Relaxed point defects in Ca2GaSbO6 (P21/c)

Each is one defect in a periodic cell, named by the atoms that it adds and removes. Nearby atoms may have rearranged, and its site needn't be the most stable one. Unless it was free, the lattice is the bulk crystal's, which may come from another functional.

One interstitial Ga atom (Ca16Ga9O48Sb8, charge +3), loosely relaxed in r2SCAN:
81
Lattice="-10.8058 0 -0.0005 -5.3793 5.5106 7.6871 5.3793 5.5106 -7.6871" pbc="T T T"
Ca 2.691 5.141 -5.761
Ca -2.688 5.191 -5.776
O 0.453 5.649 -5.796
O -5.035 5.381 -5.737
O -1.155 3.917 -4.258
O -1.646 6.701 -4.297
O -6.546 3.82 -4.103
O -7.075 6.506 -4.103
Sb -0.064 5.514 -3.918
Ga -2.682 2.759 -3.824
Sb -5.419 5.383 -3.764
Ga 2.594 8.166 -3.82
Ga -2.746 8.278 -3.82
O -4.377 7.064 -3.552
O -3.816 4.315 -3.481
O 1.516 4.364 -3.512
O 1.023 7.113 -3.505
Ca 0.082 2.988 -1.965
O -0.608 5.332 -2.037
Ca -2.876 5.749 -1.953
O -7.577 8.165 -2.005
Ca 0.015 8.585 -2
O -7.744 2.682 -1.878
O -2.176 2.651 -1.863
O -5.839 5.291 -1.862
Ca -8.125 5.721 -1.942
O -2.251 8.058 -1.936
Ca -5.288 8.523 -1.909
Ca -5.4 2.96 -1.835
O -9.656 7.185 -0.529
Ga -0.08 5.825 -0.372
O -4.26 7.089 -0.353
O -9.185 9.882 -0.376
O -4.3 1.626 -0.29
O -3.764 4.352 -0.258
O -3.801 9.856 -0.338
O -9.757 1.629 -0.246
O -9.322 4.441 -0.218
Sb -8.067 8.288 -0.057
Sb -8.142 2.735 0.024
Sb -2.689 2.729 0.014
Ga -5.377 5.51 0.007
Sb -2.701 8.247 -0.021
Ga 0.015 10.943 -0.042
Ga -5.398 11.011 0.009
O -1.634 1.059 0.333
O -6.973 6.675 0.251
O -6.498 9.414 0.315
O -1.107 9.362 0.269
O -7.037 1.168 0.389
O -6.599 3.898 0.411
O -0.995 3.902 0.38
O -1.556 6.652 0.381
Ga -10.319 4.196 1.492
Ca -5.404 2.509 1.906
O -8.872 3.054 1.926
O -4.984 5.645 1.914
Ca -5.446 8.038 1.896
Ca -10.827 8.134 1.925
O -8.522 8.342 1.874
O -3.127 8.334 1.911
Ca -11.182 1.956 2.004
O -3.028 2.846 1.957
Ca -2.656 5.286 1.968
Ca -7.767 5.396 1.958
O -10.08 5.909 2.013
O -11.547 3.99 3.122
O -6.493 3.911 3.49
O -12.331 6.627 3.555
O -6.897 6.711 3.566
Sb -5.349 5.512 3.844
Ga -2.701 8.242 3.847
Sb -10.691 5.614 3.945
O -3.736 4.36 4.125
O -4.221 7.082 4.192
O -9.136 4.414 4.268
O -9.606 7.166 4.347
O -11.276 5.357 5.788
O -5.789 5.381 5.751
Ca -13.548 5.774 5.75
Ca -8.076 5.78 5.822

One interstitial Ga atom (Ca16Ga9O48Sb8, charge +1), loosely relaxed in r2SCAN:
81
Lattice="-10.8058 0 -0.0005 -5.3793 5.5106 7.6871 5.3793 5.5106 -7.6871" pbc="T T T"
O -4.675 5.789 -5.782
Ca 2.704 5.248 -5.717
O 0.414 5.548 -5.714
Ca -2.385 4.828 -5.538
O -6.448 4.008 -4.399
O -1.612 6.591 -4.161
O -6.946 6.682 -4.207
O -1.037 3.775 -4.069
Sb -5.338 5.529 -3.859
Sb 0.011 5.486 -3.793
Ga -2.748 8.276 -3.767
O -3.757 4.336 -3.533
O 1.627 4.379 -3.491
O 1.109 7.111 -3.51
O -4.298 7.097 -3.345
O -7.372 2.691 -2.19
Ca -8.08 5.923 -2.107
O -5.846 5.321 -1.96
O -2.308 2.536 -1.886
Ca -0.025 3.009 -1.918
Ca -5.125 3.058 -1.945
O -0.528 5.391 -1.92
Ca -2.774 5.8 -1.926
O -7.667 8.167 -1.935
O -2.234 8.153 -1.897
Ca 0.046 8.496 -1.949
Ca -5.376 8.556 -1.88
O -9.202 4.669 -0.576
O -9.912 1.443 -0.442
Sb -7.924 3.233 -0.421
O -3.74 4.385 -0.352
O -4.369 1.624 -0.253
O -4.295 7.142 -0.337
O -9.788 7.216 -0.305
O -9.198 9.857 -0.299
O -3.835 9.869 -0.318
Ga -0.128 10.934 -0.09
Sb -2.727 2.734 0.034
Ga -5.347 5.567 -0.019
Ga -0.028 5.563 -0.021
Sb -8.126 8.22 -0.01
Sb -2.712 8.273 0.009
Ga -5.451 10.952 0.047
O -1.098 3.87 0.301
O -6.318 3.988 0.349
O -7.041 6.59 0.277
O -1.618 6.663 0.349
O -1.664 1.11 0.415
O -6.483 9.265 0.362
O -1.133 9.404 0.391
O -7.093 0.871 0.555
Ga -8.798 1.419 1.037
Ca -5.505 2.414 1.912
O -3.162 2.915 1.95
Ca -2.645 5.269 1.903
O -10.352 5.566 1.924
O -4.904 5.676 1.945
Ca -5.441 7.937 1.947
Ca -10.83 7.957 1.883
O -8.517 8.228 1.95
O -3.188 8.398 1.916
Ca -11.098 2.615 2.019
Ca -8.061 5.25 1.971
O -8.773 2.892 2.134
O -6.523 3.873 3.436
O -12.361 6.668 3.405
O -6.981 6.6 3.512
O -11.98 3.958 3.558
Sb -5.4 5.478 3.848
Ga -2.662 8.264 3.75
Ga -2.733 2.809 3.856
Sb -10.825 5.523 3.868
Ga -8.078 8.14 3.89
O -3.836 4.36 4.242
O -9.69 7.096 4.191
O -4.271 7.094 4.248
O -9.269 4.38 4.281
O -5.97 5.257 5.725
O -11.3 5.413 5.804
Ca -8.216 5.732 5.806
Ca -13.58 5.79 5.789

One interstitial Ga atom (Ca16Ga9O48Sb8, charge +2, atomic moments summing to 0.9 μB), loosely relaxed in r2SCAN:
81
Lattice="-10.8058 0 -0.0005 -5.3793 5.5106 7.6871 5.3793 5.5106 -7.6871" pbc="T T T"
O -4.734 5.723 -5.786
Ca 2.698 5.257 -5.73
O 0.374 5.561 -5.73
Ca -2.324 4.801 -5.53
O -6.466 3.981 -4.349
O -1.628 6.592 -4.177
O -6.955 6.672 -4.196
O -1.025 3.771 -4.06
Sb -5.361 5.519 -3.832
Sb 0.013 5.493 -3.794
Ga -2.734 8.286 -3.787
O -3.763 4.343 -3.537
O 1.628 4.385 -3.486
O 1.1 7.116 -3.518
O -4.309 7.118 -3.431
O -7.428 2.632 -2.114
Ca -8.108 5.904 -2.051
O -2.305 2.531 -1.89
Ca -5.151 3.043 -1.948
Ca -0.025 3.004 -1.931
O -5.853 5.324 -1.939
O -0.506 5.394 -1.916
Ca -2.772 5.799 -1.926
O -7.664 8.175 -1.931
O -2.247 8.157 -1.908
Ca -5.365 8.549 -1.895
Ca 0.035 8.498 -1.942
O -9.2 4.568 -0.507
O -9.8 1.532 -0.419
O -3.765 4.372 -0.355
Sb -7.936 3.133 -0.341
O -4.291 7.139 -0.343
O -9.749 7.179 -0.333
O -9.199 9.887 -0.287
O -3.826 9.874 -0.326
O -4.358 1.62 -0.25
Sb -2.721 2.737 0.023
Ga -5.354 5.556 -0.015
Ga -0.036 5.553 -0.012
Sb -8.123 8.235 -0.015
Sb -2.711 8.276 0.006
Ga -5.425 10.973 0.023
O -1.108 3.882 0.294
O -7.02 6.614 0.282
O -1.612 6.669 0.342
O -1.611 1.131 0.411
O -6.364 3.957 0.374
O -6.502 9.324 0.367
O -1.126 9.408 0.373
O -7.129 1.027 0.484
Ga -8.853 1.297 1.154
Ca -5.46 2.446 1.945
O -3.131 2.904 1.945
Ca -2.645 5.28 1.904
O -10.368 5.573 1.92
O -4.913 5.657 1.934
Ca -5.43 7.935 1.925
Ca -10.84 7.97 1.884
O -8.517 8.229 1.944
O -3.181 8.406 1.915
Ca -11.109 2.647 2.031
O -8.725 2.902 2.021
Ca -8.069 5.293 1.955
O -12.366 6.678 3.43
O -6.534 3.881 3.451
O -6.978 6.604 3.51
O -11.991 3.97 3.572
Sb -5.399 5.484 3.84
Ga -2.671 8.27 3.766
Ga -2.731 2.797 3.86
Sb -10.825 5.529 3.863
Ga -8.083 8.137 3.898
O -3.852 4.344 4.227
O -9.268 4.367 4.231
O -9.685 7.092 4.191
O -4.267 7.092 4.233
O -5.935 5.303 5.732
Ca -13.569 5.757 5.746
O -11.281 5.414 5.803
Ca -8.204 5.716 5.78
Ga -5.502 5.444 7.584

One interstitial Sb atom (Ca16Ga8O48Sb9, charge +5), loosely relaxed in r2SCAN:
81
Lattice="-10.8058 0 -0.0005 -5.3793 5.5106 7.6871 5.3793 5.5106 -7.6871" pbc="T T T"
Ca -2.737 5.194 -5.754
O 0.463 5.669 -5.787
Ca 2.661 5.088 -5.747
O -5.103 5.411 -5.729
O -1.161 3.91 -4.285
O -1.662 6.7 -4.312
O -6.529 3.796 -4.08
O -7.166 6.449 -4.011
Sb -0.082 5.498 -3.925
Ga -2.675 2.774 -3.846
Sb -5.425 5.386 -3.759
Ga 2.471 8.116 -3.763
Ga -2.713 8.254 -3.758
O -4.41 7.088 -3.571
O -3.818 4.324 -3.517
O 1.503 4.354 -3.499
O 0.933 7.117 -3.446
O -0.664 5.259 -2.058
Ca 0.044 2.93 -2.029
Ca -2.922 5.723 -1.955
O -7.596 8.236 -2.012
Ca 0.012 8.691 -1.963
O -7.715 2.589 -1.909
O -2.225 2.664 -1.858
Ca -5.379 2.965 -1.889
O -5.811 5.286 -1.858
Ca -8.104 5.726 -1.924
O -2.211 8.007 -1.907
Ca -5.294 8.491 -1.863
O -9.647 7.23 -0.562
Ga -0.148 5.998 -0.521
O -4.376 1.626 -0.297
O -9.287 4.447 -0.277
O -4.238 7.075 -0.33
O -9.172 9.944 -0.34
O -3.789 9.851 -0.326
O -3.761 4.361 -0.213
Sb -8.062 8.318 -0.052
O -9.852 1.851 -0.02
Sb -8.043 2.679 -0.03
Sb -2.78 2.691 -0.004
Ga -5.376 5.518 -0.003
Sb -2.693 8.25 -0.012
Ga -10.791 10.981 0.003
Ga -5.392 10.99 0.02
O -6.982 6.682 0.205
O -1.095 9.368 0.248
O -1.692 1.048 0.303
O -1.059 3.958 0.333
O -6.473 9.399 0.305
O -7.058 1.09 0.378
O -6.565 3.876 0.382
O -1.532 6.674 0.437
Sb -10.27 4.111 1.38
Ca -5.411 2.515 1.95
O -8.682 3.129 1.941
O -5.048 5.638 1.916
Ca -5.428 8.047 1.885
Ca -10.834 8.13 1.929
O -8.528 8.335 1.865
O -3.108 8.309 1.92
O -2.98 2.814 1.977
Ca -2.717 5.312 1.951
Ca -7.64 5.431 1.977
O -9.971 5.884 1.983
Ca -11.474 1.892 2.085
O -11.428 3.981 3.005
O -12.272 6.569 3.516
O -6.472 3.93 3.572
O -6.861 6.745 3.613
Ga -2.687 8.24 3.838
Sb -5.328 5.534 3.862
Sb -10.631 5.622 3.967
O -3.736 4.353 4.094
O -4.157 7.059 4.176
O -9.114 4.396 4.267
O -9.577 7.176 4.311
Ca -13.484 5.684 5.695
O -11.24 5.314 5.772
O -5.715 5.501 5.79
Ca -8.038 5.764 5.819

One interstitial Sb atom (Ca16Ga8O48Sb9, charge +3), loosely relaxed in r2SCAN:
81
Lattice="-10.8058 0 -0.0005 -5.3793 5.5106 7.6871 5.3793 5.5106 -7.6871" pbc="T T T"
Ca 2.828 5.301 -5.768
Sb -2.007 5.405 -5.806
O 0.254 5.674 -5.776
O -5.248 6.049 -5.757
O -6.417 3.944 -4.263
O -1.105 4.023 -4.288
O -1.517 6.695 -4.219
O -7.14 6.619 -4
Ga -8.069 2.778 -3.81
Sb 0.112 5.566 -3.767
Sb -5.449 5.701 -3.771
O -3.859 4.431 -3.624
O 1.652 4.409 -3.517
O 1.096 7.199 -3.475
O -4.252 7.205 -3.447
O -2.255 2.715 -1.98
Ca -5.286 3.096 -1.983
O -7.562 2.64 -1.92
Ca 0.068 3.002 -1.921
O -5.803 5.423 -1.891
O -0.467 5.355 -1.938
Ca -8.087 5.794 -1.878
Ca -2.766 5.773 -1.944
O -2.154 8.138 -1.924
O -7.625 8.188 -1.881
Ca -5.325 8.519 -1.88
Ca 0.126 8.597 -1.85
O -9.597 1.659 -0.389
O -4.287 1.697 -0.387
O -9.194 4.383 -0.373
O -3.768 4.403 -0.336
O -9.674 7.111 -0.298
O -4.257 7.194 -0.305
O -9.194 9.866 -0.265
O -3.707 9.925 -0.332
Ga -0.039 0.239 -0.093
Ga 0.024 5.475 -0.06
Sb -8.045 2.836 -0.014
Sb -2.682 2.787 -0.04
Ga -5.338 5.536 0.012
Sb -8.042 8.229 0.002
Sb -2.645 8.285 -0.027
O -1.7 1.109 0.158
O -6.464 3.935 0.311
O -1.07 3.86 0.263
O -1.628 6.574 0.29
O -6.903 6.667 0.307
O -6.881 1.197 0.353
O -1.002 9.381 0.382
O -6.5 9.485 0.447
Ca -5.37 2.668 1.929
Ca -10.713 2.802 1.934
O -3.078 2.846 1.903
O -8.432 2.941 1.915
Ca -2.643 5.171 1.935
O -10.412 5.447 1.944
Ca -8.03 5.384 1.94
O -4.892 5.629 1.926
Ca -11.28 7.533 1.928
O -8.461 8.033 1.937
Ca -5.337 7.99 1.927
O -3.019 8.389 1.924
Ca -9.949 9.594 1.855
O -6.464 3.953 3.532
O -11.874 3.863 3.594
O -12.418 6.562 3.576
O -6.902 6.686 3.551
Sb -5.333 5.54 3.842
Ga -8.053 8.26 3.845
Ga -13.469 2.781 3.87
Ga -8.042 2.839 3.862
Sb -10.776 5.468 3.918
O -9.705 7.114 4.148
O -9.173 4.388 4.226
O -3.763 4.391 4.175
O -4.25 7.175 4.167
Ca -8.059 5.814 5.708
O -11.248 5.343 5.814
O -5.765 5.42 5.762
Ca -13.54 5.771 5.769
Ga -10.589 5.581 7.572

One interstitial Sb atom (Ca16Ga8O48Sb9, charge +4, atomic moments summing to 0.8 μB), loosely relaxed in r2SCAN:
81
Lattice="-10.8058 0 -0.0005 -5.3793 5.5106 7.6871 5.3793 5.5106 -7.6871" pbc="T T T"
Sb -1.903 5.277 -5.789
Ca 2.796 5.27 -5.771
O 0.296 5.68 -5.764
O -5.015 5.928 -5.779
O -6.423 3.943 -4.263
O -1.053 4.057 -4.274
O -1.544 6.654 -4.266
O -7.043 6.658 -4.117
Ga -2.672 2.724 -3.798
Ga -8.136 2.774 -3.767
Sb -5.396 5.664 -3.812
O -3.786 4.429 -3.681
Sb 0.148 5.597 -3.745
O 1.681 4.432 -3.509
O -4.241 7.193 -3.464
O 1.132 7.213 -3.442
O -2.236 2.689 -1.959
Ca -5.318 3.074 -1.98
O -2.193 8.144 -1.952
Ca -5.296 8.545 -1.955
O -7.593 2.641 -1.895
Ca 0.069 3.038 -1.878
O -5.768 5.398 -1.926
O -0.441 5.415 -1.922
Ca -8.03 5.765 -1.885
Ca -2.76 5.765 -1.94
O -7.587 8.169 -1.908
Ca 0.093 8.582 -1.828
O -9.625 1.673 -0.387
O -4.272 1.686 -0.4
O -9.194 4.422 -0.368
O -3.782 4.388 -0.339
O -4.32 7.215 -0.31
O -3.695 9.946 -0.335
O -9.119 9.899 -0.211
Ga -0.004 0.205 -0.06
O -9.694 7.215 -0.146
Sb -2.693 8.285 -0.062
Sb -8.088 2.835 0.011
Sb -2.678 2.785 -0.026
Ga -10.781 5.504 -0.023
Ga -5.347 5.524 -0.001
Sb -8.001 8.243 -0.038
O -1.692 6.561 0.235
O -1.633 1.146 0.259
O -6.48 3.908 0.3
O -1.08 3.883 0.273
O -6.94 6.639 0.292
O -6.94 1.156 0.415
O -1.035 9.372 0.375
O -6.433 9.543 0.418
Ca -10.809 2.677 1.925
Ca -5.384 2.668 1.919
O -3.101 2.851 1.909
O -8.51 2.985 1.92
Ca -2.683 5.146 1.936
Ca -8.062 5.346 1.937
O -10.447 5.541 1.932
O -4.932 5.609 1.93
Ca -5.367 7.942 1.931
O -8.093 8.361 1.939
O -3.033 8.351 1.92
Ca -9.981 9.378 1.851
Ca -11.552 7.541 1.955
O -6.469 3.917 3.544
O -11.866 3.882 3.575
O -12.493 6.541 3.637
O -6.955 6.641 3.569
Ga -8.075 2.84 3.833
Ga -13.453 2.789 3.853
Sb -10.783 5.499 3.887
Sb -5.354 5.52 3.859
O -9.748 7.199 4.022
O -9.177 4.43 4.213
O -3.77 4.391 4.183
O -4.32 7.196 4.166
Ca -8.034 5.79 5.726
O -11.231 5.396 5.791
O -5.758 5.394 5.79
Ca -13.544 5.779 5.766
Ga -10.579 5.586 7.551

O in place of one Ca atom (Ca15Ga8O49Sb8, charge -2), loosely relaxed in r2SCAN:
80
Lattice="-10.8058 0 -0.0005 -5.3793 5.5106 7.6871 5.3793 5.5106 -7.6871" pbc="T T T"
O -4.892 5.66 -5.855
Ca -2.618 5.239 -5.803
Ca 2.669 5.259 -5.796
O 0.375 5.614 -5.762
O -6.576 3.896 -4.446
O -6.965 6.739 -4.439
O -1.187 3.932 -4.169
O -1.63 6.631 -4.183
Sb -5.504 5.501 -4.002
Ga -2.747 2.776 -3.855
Ga -2.724 8.236 -3.859
Ga -8.114 2.797 -3.844
Sb -0.001 5.52 -3.793
Ga -8.125 8.166 -3.803
O -4.358 7.119 -3.611
O 0.995 7.196 -3.607
O 1.489 4.308 -3.544
O -3.959 4.373 -3.451
O -6.435 5.103 -2.297
O -7.605 2.547 -1.956
O -2.283 2.655 -1.926
Ca -5.334 3.026 -1.892
Ca 0.057 3.061 -1.917
O -0.551 5.405 -1.909
Ca -2.88 5.78 -1.918
O -2.283 8.106 -1.922
O -7.631 8.187 -1.925
Ca -5.349 8.445 -1.902
Ca 0.065 8.489 -1.903
O -5.511 6.012 -1.583
O -9.682 1.607 -0.401
O -9.197 9.849 -0.369
O -4.301 1.608 -0.336
O -9.274 4.317 -0.315
O -3.836 4.364 -0.316
O -3.772 9.919 -0.322
O -9.77 7.181 -0.239
O -4.269 7.217 -0.181
Sb -8.109 2.786 -0.056
Ga -10.761 5.519 -0.052
Sb -2.713 2.763 0.011
Sb -8.104 8.188 -0.026
Sb -2.678 8.279 0.026
Ga -5.416 11 -0.008
Ga -5.446 5.525 0.201
O -1.611 1.139 0.298
O -7 1.158 0.316
O -6.495 3.892 0.327
O -1.134 3.9 0.342
O -6.532 9.396 0.346
O -1.092 9.396 0.315
O -1.586 6.654 0.369
O -6.975 6.711 0.597
Ca -10.82 2.539 1.88
Ca -5.492 2.459 1.934
O -8.519 2.88 1.893
O -3.204 2.9 1.916
Ca -2.6 5.221 1.941
O -10.349 5.603 1.934
Ca -10.854 7.95 1.864
O -8.593 8.446 1.933
O -3.173 8.412 1.935
Ca -8.077 5.225 1.958
O -4.886 5.656 1.992
Ca -5.449 8.057 1.973
O -11.922 3.9 3.487
O -6.52 3.909 3.477
O -12.389 6.634 3.505
O -7.005 6.633 3.553
Sb -10.809 5.489 3.849
Sb -5.401 5.503 3.883
O -9.204 4.361 4.176
O -3.824 4.356 4.21
O -9.704 7.108 4.203
O -4.303 7.109 4.23
O -11.238 5.337 5.771
O -5.889 5.326 5.78
Ca -13.537 5.729 5.755
Ca -8.163 5.795 5.757
Ga -5.36 5.504 7.66

O in place of one Ca atom (Ca15Ga8O49Sb8, charge -4), loosely relaxed in r2SCAN:
80
Lattice="-10.8058 0 -0.0005 -5.3793 5.5106 7.6871 5.3793 5.5106 -7.6871" pbc="T T T"
Ca -2.658 5.122 -5.858
O -4.965 5.599 -5.755
O 0.433 5.584 -5.812
Ca 2.733 5.242 -5.728
O -6.943 6.715 -4.277
O -6.557 3.906 -4.179
O -1.693 6.538 -4.214
O -1.095 3.871 -4.144
Sb 0.005 5.52 -3.854
O 0.869 7.254 -3.866
Ga -2.683 8.209 -3.892
Ga 2.657 2.754 -3.825
Sb -5.451 5.514 -3.816
O -3.846 4.335 -3.553
O 1.532 4.342 -3.563
O -4.302 7.115 -3.498
Ga -8.11 7.988 -3.4
O -7.67 2.533 -1.933
O -2.209 2.606 -1.946
Ca -5.386 2.985 -1.922
Ca 0.111 3.105 -1.917
O -5.765 5.343 -1.924
O -0.495 5.471 -1.934
Ca -2.81 5.74 -1.943
O -2.237 8.077 -1.907
Ca 0.096 8.305 -1.917
Ca -5.149 8.6 -1.924
O -7.275 8.946 -1.929
O -8.635 7.025 -1.843
O -9.727 1.581 -0.358
O -4.274 1.604 -0.35
O -3.828 4.328 -0.383
O -3.765 9.845 -0.359
O -9.267 4.319 -0.304
O -4.3 7.126 -0.347
Sb -8.116 8.092 -0.27
O -9.226 9.836 -0.336
Sb -2.679 2.747 -0.022
Sb -8.14 2.751 -0.028
Ga -5.441 5.506 -0.044
Ga -10.75 5.566 -0.018
Sb -2.684 8.206 0.044
Ga 0 10.946 -0.028
Ga -5.415 10.957 0.01
O -9.997 7.307 0.053
O -7.016 1.138 0.328
O -1.596 1.088 0.295
O -6.528 3.861 0.313
O -1.08 3.876 0.271
O -1.71 6.534 0.366
O -6.91 6.674 0.431
O -6.512 9.401 0.402
O -1.162 9.388 0.447
Ca -5.386 2.48 1.828
Ca -10.906 2.47 1.885
O -3.09 2.849 1.86
O -8.596 2.867 1.905
Ca -8.012 5.227 1.873
O -10.274 5.635 1.94
O -4.92 5.593 1.924
Ca -5.536 7.971 1.909
O -8.439 8.343 1.876
O -3.219 8.377 1.94
Ca -2.618 5.117 2.023
Ca -10.74 8.065 2.011
O -11.824 3.937 3.405
O -6.52 3.857 3.406
O -6.98 6.579 3.527
O -12.363 6.654 3.501
Sb -10.755 5.499 3.818
Ga -8.067 8.251 3.79
Sb -5.388 5.435 3.858
O -3.807 4.318 4.18
O -9.14 4.369 4.197
O -9.662 7.146 4.151
O -4.314 7.07 4.227
O -5.909 5.218 5.76
O -11.081 5.546 5.758
Ca -13.455 5.633 5.77
Ca -8.162 5.783 5.766

O in place of one Ca atom (Ca15Ga8O49Sb8, charge -1, atomic moments summing to 0.9 μB), loosely relaxed in r2SCAN:
80
Lattice="-10.8058 0 -0.0005 -5.3793 5.5106 7.6871 5.3793 5.5106 -7.6871" pbc="T T T"
O -4.856 5.7 -5.876
Ca -2.581 5.242 -5.815
Ca 2.672 5.241 -5.814
O 0.385 5.613 -5.774
O -6.556 3.899 -4.399
O -6.955 6.727 -4.431
O -1.621 6.63 -4.174
O -1.181 3.943 -4.148
Sb -5.471 5.502 -4.067
Ga 2.682 2.786 -3.84
Sb 0.024 5.524 -3.813
Ga -8.12 8.18 -3.803
Ga -2.713 8.235 -3.846
O 1.522 4.317 -3.572
O 1.012 7.206 -3.627
O -4.361 7.039 -3.462
O -3.986 4.356 -3.434
O -6.403 5.086 -2.256
O -7.616 2.567 -1.944
O -2.283 2.655 -1.933
Ca -5.342 2.922 -1.921
Ca 0.065 3.06 -1.92
O -0.49 5.412 -1.92
Ca -2.785 5.748 -1.946
O -2.247 8.106 -1.93
O -7.648 8.218 -1.92
Ca -5.353 8.507 -1.901
Ca 0.086 8.494 -1.912
O -5.989 6.088 -1.477
O -9.685 1.616 -0.398
O -3.911 4.358 -0.41
O -9.205 9.859 -0.36
O -3.803 9.872 -0.351
O -4.291 1.589 -0.344
O -9.268 4.316 -0.287
O -4.259 7.124 -0.289
O -9.764 7.193 -0.23
Ga -10.742 5.528 -0.057
Sb -8.107 2.777 -0.039
Sb -2.732 2.765 -0.007
Sb -8.104 8.215 -0.012
Sb -2.687 8.256 0.005
Ga -5.414 10.998 -0.007
O -6.987 1.171 0.32
O -1.604 1.156 0.304
O -1.173 3.931 0.307
Ga -5.385 5.486 0.258
O -1.581 6.647 0.349
O -6.523 9.4 0.34
O -1.121 9.413 0.332
O -6.517 3.908 0.372
O -6.965 6.737 0.616
Ca -10.855 2.568 1.828
Ca -5.488 2.459 1.943
O -8.546 2.847 1.921
O -3.206 2.937 1.893
O -10.359 5.59 1.93
Ca -10.864 7.95 1.856
O -3.171 8.378 1.913
O -8.597 8.463 1.941
Ca -8.075 5.218 1.957
Ca -2.566 5.237 1.962
O -4.838 5.68 2.014
Ca -5.453 8.075 1.992
O -11.914 3.889 3.494
O -6.515 3.921 3.471
O -6.981 6.637 3.538
O -12.368 6.654 3.51
Sb -10.804 5.485 3.847
Ga -8.114 8.272 3.825
Sb -5.387 5.504 3.891
O -9.218 4.331 4.193
O -3.81 4.361 4.21
O -9.673 7.081 4.184
O -4.295 7.117 4.235
O -5.89 5.33 5.778
O -11.237 5.376 5.765
Ca -13.54 5.736 5.764
Ca -8.158 5.775 5.76
Ga -5.367 5.507 7.644

O in place of one Ca atom (Ca15Ga8O49Sb8, charge -3, atomic moments summing to 0.9 μB), loosely relaxed in r2SCAN:
80
Lattice="-10.8058 0 -0.0005 -5.3793 5.5106 7.6871 5.3793 5.5106 -7.6871" pbc="T T T"
Ca -2.665 5.15 -5.812
O -4.96 5.602 -5.761
O 0.437 5.581 -5.806
Ca 2.737 5.223 -5.732
O -6.937 6.713 -4.309
O -6.545 3.894 -4.186
O -1.673 6.55 -4.202
O -1.105 3.874 -4.139
Sb 0.011 5.512 -3.853
Ga -2.685 8.211 -3.883
Ga 2.669 2.755 -3.817
Sb -5.455 5.508 -3.821
O 0.887 7.251 -3.82
Ga -8.105 8.128 -3.677
O 1.54 4.34 -3.558
O -3.844 4.337 -3.538
O -4.296 7.104 -3.508
O -7.653 2.521 -1.932
O -2.218 2.603 -1.934
Ca -5.376 3.011 -1.921
Ca 0.101 3.089 -1.918
O -5.766 5.358 -1.923
O -0.469 5.468 -1.929
Ca -2.795 5.732 -1.946
O -8.434 7.159 -1.877
O -2.236 8.089 -1.911
Ca 0.111 8.363 -1.913
Ca -5.157 8.544 -1.92
O -7.333 8.879 -1.944
O -9.719 1.577 -0.359
O -4.288 1.597 -0.352
O -3.818 4.326 -0.362
O -3.786 9.835 -0.36
O -9.26 4.314 -0.309
O -4.281 7.108 -0.341
O -9.23 9.825 -0.34
Sb -8.1 8.149 -0.132
Sb -8.126 2.748 -0.034
Sb -2.691 2.731 -0.012
Ga -10.757 5.53 -0.013
Ga -5.445 5.504 -0.036
O -9.919 7.257 -0.011
Sb -2.682 8.214 0.037
Ga -5.419 10.968 0.009
Ga -0.001 10.957 -0.014
O -7.017 1.128 0.339
O -1.607 1.087 0.303
O -6.52 3.862 0.319
O -1.094 3.868 0.282
O -1.664 6.563 0.363
O -6.531 9.397 0.414
O -1.147 9.385 0.42
O -6.91 6.69 0.457
Ca -10.874 2.467 1.875
Ca -5.421 2.46 1.86
O -8.575 2.859 1.904
O -3.116 2.858 1.891
Ca -8.023 5.222 1.883
O -10.299 5.612 1.943
O -4.93 5.606 1.922
Ca -5.502 7.985 1.936
O -8.485 8.356 1.904
O -3.194 8.366 1.938
Ca -2.635 5.168 1.977
Ca -10.78 8.014 1.972
O -11.88 3.921 3.388
O -6.529 3.872 3.42
O -12.379 6.639 3.498
O -6.994 6.587 3.532
Sb -10.784 5.488 3.829
Sb -5.396 5.451 3.848
Ga -8.083 8.246 3.818
O -9.179 4.345 4.198
O -3.809 4.329 4.164
O -9.683 7.118 4.177
O -4.313 7.076 4.22
O -5.89 5.236 5.758
O -11.149 5.442 5.763
Ca -13.499 5.651 5.771
Ca -8.159 5.771 5.764
